Relaxed structures from a DFT study of the aqueous equilibrium HNCS ⇌ NCS⁻ + H⁺; ligand, in any protonation state: thiocyanate

They can include metastable forms and fragments. Learned potentials proposed many of the starting structures.

A dissolved species (1 C, 1 H, 1 N and 1 S atoms, singlet), relaxed in B3LYP-D4 in a continuum of water:
4
pbc="F F F"
S -0.142 -0.066 1.987
C 0.034 -0.049 0.416
N 0.259 -0.089 -0.76
H -0.151 0.203 -1.644

A dissolved species with 12 outer waters (1 C, 25 H, 1 N, 12 O and 1 S atoms, singlet), relaxed in B3LYP-D4 in a continuum of water:
40
pbc="F F F"
S 5.625 -4.65 1.974
C 4.376 -3.792 1.447
N 3.459 -3.159 1.062
H 2.617 -2.599 0.69
O 1.438 -1.784 0.201
H 1.546 -1.443 -0.721
H 0.59 -2.294 0.179
O 0.675 1.719 -1.307
H 0.881 2.682 -1.263
H 0.715 1.415 -0.367
O -1.014 -2.994 -0.079
H -1.009 -3.958 -0.183
H -1.14 -2.626 -0.991
O -1.957 0.883 -1.641
H -1.801 -0.023 -1.986
H -1.053 1.275 -1.606
O 1.059 4.396 -0.722
H 1.959 4.751 -0.776
H 0.933 4.155 0.232
O -1.125 -1.686 -2.462
H -0.186 -1.396 -2.566
H -1.373 -2.102 -3.301
O 0.637 0.687 1.269
H -0.349 0.608 1.286
H 0.964 -0.203 1.01
O -2.833 -1.924 1.691
H -2.235 -2.376 1.047
H -3.729 -2.174 1.422
O -2.11 0.66 1.092
H -2.453 -0.234 1.336
H -2.148 0.706 0.104
O 0.635 3.483 1.829
H 0.856 2.538 1.702
H -0.34 3.463 1.982
O -2.095 3.148 2.242
H -2.196 2.248 1.847
H -2.672 3.721 1.715
O 1.424 -0.679 -2.317
H 1.287 0.278 -2.103
H 2.143 -0.718 -2.966

A dissolved species with 12 outer waters (1 C, 25 H, 1 N, 12 O and 1 S atoms, singlet), relaxed in B3LYP-D4 in a continuum of water:
40
pbc="F F F"
S -0.981 3.895 3.986
C -1.164 2.649 2.993
N -1.281 1.727 2.266
H -1.509 0.931 1.56
O 3.017 -0.687 3.623
H 2.661 -0.03 2.979
H 2.728 -0.372 4.492
O -0.165 3.237 -1.337
H -0.078 3.867 -2.068
H 0.74 2.845 -1.222
O 1.207 -0.513 -1.996
H 1.56 -1.151 -2.658
H 1.149 -0.989 -1.138
O 0.754 -1.356 0.597
H -0.199 -1.134 0.695
H 0.982 -2.001 1.31
O 1.915 0.89 1.612
H 1.192 1.412 1.994
H 1.467 0.09 1.228
O -1.741 -0.157 0.577
H -1.567 0.202 -0.337
H -2.661 -0.526 0.531
O -1.217 0.763 -1.911
H -0.38 0.266 -2.084
H -0.932 1.7 -1.779
O 2.202 1.905 -1.01
H 2.193 1.655 -0.06
H 1.951 1.069 -1.465
O 1.661 -2.9 2.68
H 2.144 -2.153 3.114
H 0.982 -3.166 3.319
O 2.19 -2.216 -3.943
H 2.968 -2.721 -3.659
H 1.547 -2.893 -4.211
O -4.276 -1.029 0.081
H -4.191 -0.742 -0.864
H -4.369 -1.993 0.046
O -3.806 -0.008 -2.425
H -2.859 0.258 -2.342
H -3.833 -0.622 -3.174

A dissolved species with 12 outer waters (1 C, 25 H, 1 N, 12 O and 1 S atoms, singlet), relaxed in B3LYP-D4 in a continuum of water:
40
pbc="F F F"
S -4.681 -2.101 5.19
C -3.495 -1.686 4.19
N -2.623 -1.381 3.458
H -1.832 -1.102 2.767
O 1.305 4.241 0.221
H 1.967 4.6 0.831
H 1.537 3.286 0.119
O -0.208 -1.329 -2.395
H -0.375 -1.891 -3.187
H -0.952 -0.677 -2.348
O -0.732 -0.716 1.845
H -0.522 -1.426 1.17
H -0.949 0.094 1.314
O 1.952 -0.133 2.155
H 2.252 0.125 3.04
H 0.986 -0.323 2.232
O -2.203 0.513 -2.024
H -1.819 0.938 -1.213
H -2.224 1.214 -2.692
O 0.005 -2.573 0.052
H -0.087 -2.168 -0.844
H 0.975 -2.576 0.227
O 2.193 -0.065 -2.201
H 1.325 -0.525 -2.343
H 2.355 0.429 -3.019
O -1.038 1.452 0.238
H -0.063 1.501 0.067
H -1.265 2.347 0.587
O -1.303 4.073 1.076
H -1.353 4.18 2.038
H -0.352 4.227 0.848
O 2.716 -2.335 0.677
H 3.059 -3.049 1.236
H 2.569 -1.577 1.29
O -0.56 -2.974 -4.595
H -0.824 -2.498 -5.399
H -1.263 -3.63 -4.462
O 1.69 1.537 -0.049
H 1.911 0.995 0.741
H 1.924 0.985 -0.838

A dissolved species (1 C, 1 N and 1 S atoms, charge -1, singlet), relaxed in B3LYP-D4 in a continuum of water:
3
pbc="F F F"
S 0.128 -1.488 0.034
C -0.013 0.154 -0.003
N -0.115 1.333 -0.03

A dissolved species with 12 outer waters (1 C, 24 H, 1 N, 12 O and 1 S atoms, charge -1, singlet), relaxed in B3LYP-D4 in a continuum of water:
39
pbc="F F F"
S -1.403 -2.024 1.193
C -1.47 -0.401 0.97
N -1.506 0.77 0.807
O 1.656 -1.88 -0.277
H 1.821 -0.913 -0.452
H 0.779 -1.919 0.153
O 3.238 -1.866 1.997
H 4.151 -1.703 1.716
H 2.724 -1.948 1.156
O -1.871 1.521 3.775
H -1.329 0.729 4
H -1.902 1.494 2.803
O 2.037 0.305 3.249
H 2.501 -0.424 2.775
H 1.722 0.921 2.55
O -4.15 2.147 -3.13
H -3.817 2.7 -3.852
H -3.349 1.692 -2.774
O -0.279 -0.748 4.23
H 0.583 -0.392 3.891
H -0.599 -1.321 3.51
O 0.673 -1.984 -2.955
H 0.734 -1.02 -3.139
H 1.077 -2.077 -2.065
O 2.218 0.697 -0.858
H 1.676 0.856 -1.664
H 1.817 1.255 -0.155
O 0.61 0.828 -3.115
H 0.73 1.424 -3.869
H -0.326 0.947 -2.81
O -1.987 -1.911 -2.214
H -1.048 -2.018 -2.511
H -1.96 -2.139 -1.267
O 1 2.004 1.263
H 0.068 1.715 1.121
H 0.964 2.966 1.379
O -1.93 0.846 -2.111
H -1.82 1.008 -1.151
H -2.035 -0.138 -2.171

A dissolved species with 12 outer waters (1 C, 24 H, 1 N, 12 O and 1 S atoms, charge -1, singlet), relaxed in B3LYP-D4 in a continuum of water:
39
pbc="F F F"
S 1.237 -1.822 4.199
C 0.496 -0.652 3.335
N -0.032 0.188 2.684
O -1.155 2.818 2.269
H -0.781 1.935 2.482
H -1.866 2.621 1.612
O -0.884 -3.154 0.206
H -1.226 -2.236 0.307
H 0.04 -3.12 0.559
O 0.92 3.857 0.832
H 0.146 3.566 1.382
H 1.459 4.405 1.422
O -1.733 -0.483 0.442
H -1.204 -0.258 1.24
H -1.181 -0.14 -0.304
O 2.807 -1.12 -0.532
H 2.51 -0.253 -0.186
H 2.295 -1.24 -1.364
O -0.104 0.625 -1.486
H 0.576 0.871 -0.812
H 0.33 -0.05 -2.057
O -0.428 -3.552 -2.431
H -0.652 -3.425 -1.468
H -1.273 -3.478 -2.899
O -3.047 2.059 0.378
H -2.657 2.377 -0.469
H -2.761 1.121 0.422
O 1.726 -3.067 1.096
H 2.141 -2.346 0.559
H 1.708 -2.732 2.014
O 1.649 1.222 0.553
H 1.54 2.201 0.62
H 1.12 0.869 1.3
O -1.71 2.778 -1.965
H -1.104 1.998 -1.92
H -2.226 2.65 -2.775
O 1.191 -1.42 -2.797
H 0.603 -2.222 -2.745
H 1.531 -1.39 -3.704

A dissolved species with 12 outer waters (1 C, 24 H, 1 N, 12 O and 1 S atoms, charge -1, singlet), relaxed in B3LYP-D4 in a continuum of water:
39
pbc="F F F"
S -1.894 -3.289 -1.651
C -1.772 -1.742 -1.144
N -1.666 -0.62 -0.775
O 1.472 2.063 0.473
H 0.663 2.65 0.448
H 2.238 2.656 0.475
O 1.38 -3.518 -0.981
H 1.814 -2.844 -1.562
H 0.436 -3.508 -1.24
O -2.318 2.725 2.51
H -1.958 2.932 3.385
H -2.113 1.762 2.367
O -0.794 3.495 0.327
H -1.304 3.028 -0.38
H -1.31 3.314 1.148
O -1.05 -3.315 2.51
H -0.154 -3.072 2.18
H -1.037 -4.282 2.557
O -2.195 2.094 -1.613
H -1.575 2.171 -2.372
H -2.08 1.166 -1.31
O 2.556 -1.553 -2.492
H 3.457 -1.378 -2.181
H 2.016 -0.785 -2.171
O 1.039 0.077 2.377
H 1.26 -0.799 1.988
H 1.288 0.75 1.705
O 0.913 0.442 -1.651
H 1.206 1.024 -0.906
H 0.073 0.045 -1.332
O 1.437 -2.538 1.53
H 2.182 -2.969 1.976
H 1.449 -2.886 0.596
O -0.171 2.096 -3.562
H 0.326 1.525 -2.926
H 0.32 2.931 -3.586
O -1.68 0.136 2.019
H -0.708 0.098 2.201
H -1.745 -0.083 1.064
